Relaxed structures: P4/nmm WO3(001) on I41/amd In2S3(001)

2 cells of WO3(001) on 1 of In2S3(001), with [1-10] along [010]; the film is strained by +1.9% and +1.9% in the plane and −1.4% along its normal. The learned potential PET-MAD placed the film on the substrate, for up to three pairs of terminations. DFT then relaxed up to 6 Å on each side of the interface, with the rest of the substrate held and the rest of the film rigid, and the same atoms of each slab alone.

The interface (24 In, 72 O, 36 S and 24 W atoms), relaxed in r2SCAN+rVV10:
156
Lattice="7.6427 0 0 0 7.6427 0 0 0 60.48" pbc="T T F"
S 2.119 3.824 6.514
S 5.523 3.818 6.517
S 5.576 0 6.953
S 2.061 7.64 6.952
In 3.817 1.911 7.079
In 3.82 5.731 7.076
In -0.001 3.821 7.845
In 1.831 0 9.491
In 5.814 0.002 9.491
S 0.002 1.899 9.497
S 7.642 5.744 9.495
S 3.823 1.803 9.603
S 3.821 5.841 9.602
In 3.821 3.821 10.982
S 1.841 0 12.05
S 5.802 0 12.05
In 0 1.763 12.183
In 0 5.88 12.183
S 1.741 3.821 12.326
S 5.902 3.821 12.326
S 0 2.08 14.804
S 0 5.562 14.804
In 2.058 3.821 14.947
In 5.584 3.821 14.947
S 3.821 1.98 15.079
S 3.821 5.662 15.079
In 0 0 16.148
In 3.821 1.911 17.626
S 1.961 3.821 17.596
S 5.682 3.821 17.596
In 3.821 5.732 17.626
S 1.961 0 17.655
S 5.682 0 17.655
In 0 3.821 19.104
S 3.821 1.841 20.172
S 3.821 5.802 20.172
In 2.058 0 20.305
In 5.584 0 20.305
S 0 1.741 20.448
S 0 5.902 20.448
S 1.741 0 22.926
S 5.902 0 22.926
In 0 2.058 23.069
In 0 5.584 23.069
S 1.841 3.821 23.201
S 5.802 3.821 23.201
In 3.821 7.61 24.24
S 3.822 1.998 25.63
S 0.002 1.925 25.746
S 3.823 5.629 25.691
In 1.842 3.828 25.762
In 5.804 3.827 25.761
S 0.001 5.726 25.77
In 0.002 0.033 27.418
In 3.824 1.876 28.147
S 2.055 3.769 28.303
S 5.595 3.766 28.301
In 3.829 5.672 28.267
S 2.124 7.622 28.731
S 5.523 7.621 28.734
O 7.641 1.692 30.419
O 3.817 5.473 30.527
W 0.092 1.751 32.098
W 3.671 5.312 32.225
O 1.958 1.638 32.308
O 7.635 3.608 32.332
O 5.679 1.634 32.361
O 3.781 3.478 32.356
O 1.837 5.43 32.373
O 5.721 5.437 32.449
O 7.626 7.337 32.35
O 3.791 7.364 32.46
W 3.889 1.509 32.722
W 7.513 5.549 32.718
O 7.634 1.638 34.37
O 3.794 5.436 34.38
O 7.608 5.501 34.447
O 3.833 1.62 34.45
W 7.627 1.631 36.124
W 3.807 5.454 36.148
O 1.895 1.643 36.364
O 5.718 1.628 36.363
O 3.816 3.546 36.361
O 7.619 3.544 36.36
O 1.897 5.449 36.363
O 5.716 5.465 36.364
O 3.798 7.366 36.36
O 7.638 7.367 36.361
W 3.807 1.634 36.558
W 7.628 5.455 36.558
O 3.807 1.634 38.327
O 7.627 1.634 38.26
O 3.806 5.455 38.26
O 7.628 5.455 38.327
W 7.628 1.634 40.028
W 3.807 5.455 40.028
O 1.895 1.643 40.228
O 5.718 1.628 40.227
O 3.816 3.546 40.226
O 7.619 3.544 40.224
O 1.897 5.449 40.227
O 5.716 5.465 40.228
O 3.798 7.366 40.224
O 7.638 7.367 40.226
W 3.807 1.634 40.423
W 7.628 5.455 40.423
O 7.627 1.634 42.125
O 3.806 5.455 42.125
O 3.807 1.634 42.192
O 7.628 5.455 42.192
W 7.628 1.634 43.893
W 3.807 5.455 43.893
O 1.895 1.643 44.093
O 5.718 1.628 44.092
O 3.816 3.546 44.091
O 7.619 3.544 44.089
O 1.897 5.449 44.092
O 5.716 5.465 44.093
O 3.798 7.366 44.089
O 7.638 7.367 44.091
W 3.807 1.634 44.288
W 7.628 5.455 44.288
O 7.627 1.634 45.989
O 3.806 5.455 45.989
O 3.807 1.634 46.057
O 7.628 5.455 46.057
W 7.628 1.634 47.757
W 3.807 5.455 47.757
O 1.895 1.643 47.957
O 5.718 1.628 47.957
O 3.816 3.546 47.955
O 7.619 3.544 47.954
O 1.897 5.449 47.957
O 5.716 5.465 47.957
O 3.798 7.366 47.954
O 7.638 7.367 47.955
W 3.807 1.634 48.152
W 7.628 5.455 48.152
O 3.807 1.634 49.923
O 7.633 1.63 49.875
O 3.811 5.452 49.875
O 7.629 5.456 49.923
W 0.055 1.562 51.595
W 3.877 5.383 51.595
O 1.846 1.655 51.94
O 3.793 3.593 51.934
O 5.668 5.477 51.94
O 7.615 7.414 51.934
O 5.755 1.643 51.997
O 7.612 3.507 52.001
O 1.934 5.465 51.997
O 3.791 7.329 52.001
W 3.895 1.543 52.188
W 0.074 5.365 52.188
O 3.789 1.661 53.868
O 7.611 5.482 53.868

The strained slab of P4/nmm WO3(001) alone (72 O and 24 W atoms), relaxed in r2SCAN+rVV10:
96
Lattice="7.6427 0 0 0 7.6427 0 0 0 38.4" pbc="T T F"
O 7.635 1.629 7.525
O 3.805 5.442 7.526
W 0.102 1.738 9.204
W 3.695 5.331 9.204
O 1.96 1.638 9.403
O 3.795 3.473 9.403
O 0.002 3.596 9.404
O 1.837 5.432 9.404
O 5.697 1.633 9.471
O 5.744 5.436 9.47
O 7.64 7.332 9.47
O 3.8 7.379 9.471
W 3.902 1.532 9.802
W 7.538 5.538 9.802
O 3.833 1.601 11.529
O 7.64 1.632 11.459
O 3.801 5.436 11.459
O 7.607 5.47 11.529
W 7.63 1.623 13.216
W 3.81 5.446 13.216
O 1.898 1.634 13.449
O 5.721 1.618 13.448
O 3.819 3.536 13.446
O 7.622 3.534 13.445
O 1.9 5.44 13.448
O 5.719 5.455 13.449
O 3.801 7.356 13.445
O 7.641 7.357 13.446
W 3.81 1.624 13.643
W 7.631 5.445 13.643
O 7.63 1.624 15.345
O 3.809 5.445 15.345
O 3.81 1.624 15.412
O 7.631 5.446 15.412
W 7.631 1.624 17.113
W 3.81 5.445 17.113
O 1.898 1.634 17.313
O 5.721 1.618 17.312
O 3.819 3.536 17.311
O 7.622 3.534 17.309
O 1.9 5.44 17.312
O 5.719 5.455 17.313
O 3.801 7.356 17.309
O 7.641 7.357 17.311
W 3.81 1.624 17.508
W 7.631 5.445 17.508
O 7.63 1.624 19.21
O 3.809 5.445 19.21
O 3.81 1.624 19.277
O 7.631 5.446 19.277
W 7.631 1.624 20.978
W 3.81 5.445 20.978
O 1.898 1.634 21.178
O 5.721 1.618 21.177
O 3.819 3.536 21.176
O 7.622 3.534 21.174
O 1.9 5.44 21.177
O 5.719 5.455 21.178
O 3.801 7.356 21.174
O 7.641 7.357 21.176
W 3.81 1.624 21.373
W 7.631 5.445 21.373
O 3.81 1.624 23.142
O 7.63 1.624 23.074
O 3.809 5.445 23.074
O 7.631 5.446 23.142
W 7.631 1.624 24.842
W 3.81 5.445 24.842
O 1.898 1.634 25.043
O 5.721 1.618 25.042
O 3.819 3.536 25.04
O 7.622 3.534 25.039
O 1.9 5.44 25.042
O 5.719 5.455 25.043
O 3.801 7.356 25.039
O 7.641 7.357 25.04
W 3.81 1.624 25.237
W 7.631 5.445 25.237
O 3.81 1.624 27.008
O 7.636 1.62 26.96
O 3.814 5.442 26.96
O 7.632 5.446 27.008
W 0.058 1.552 28.68
W 3.88 5.373 28.68
O 1.849 1.646 29.025
O 3.796 3.583 29.019
O 5.671 5.467 29.025
O 7.618 7.404 29.019
O 5.758 1.633 29.082
O 7.615 3.498 29.086
O 1.937 5.455 29.082
O 3.794 7.319 29.086
W 3.898 1.533 29.273
W 0.077 5.355 29.273
O 3.792 1.651 30.953
O 7.614 5.472 30.953
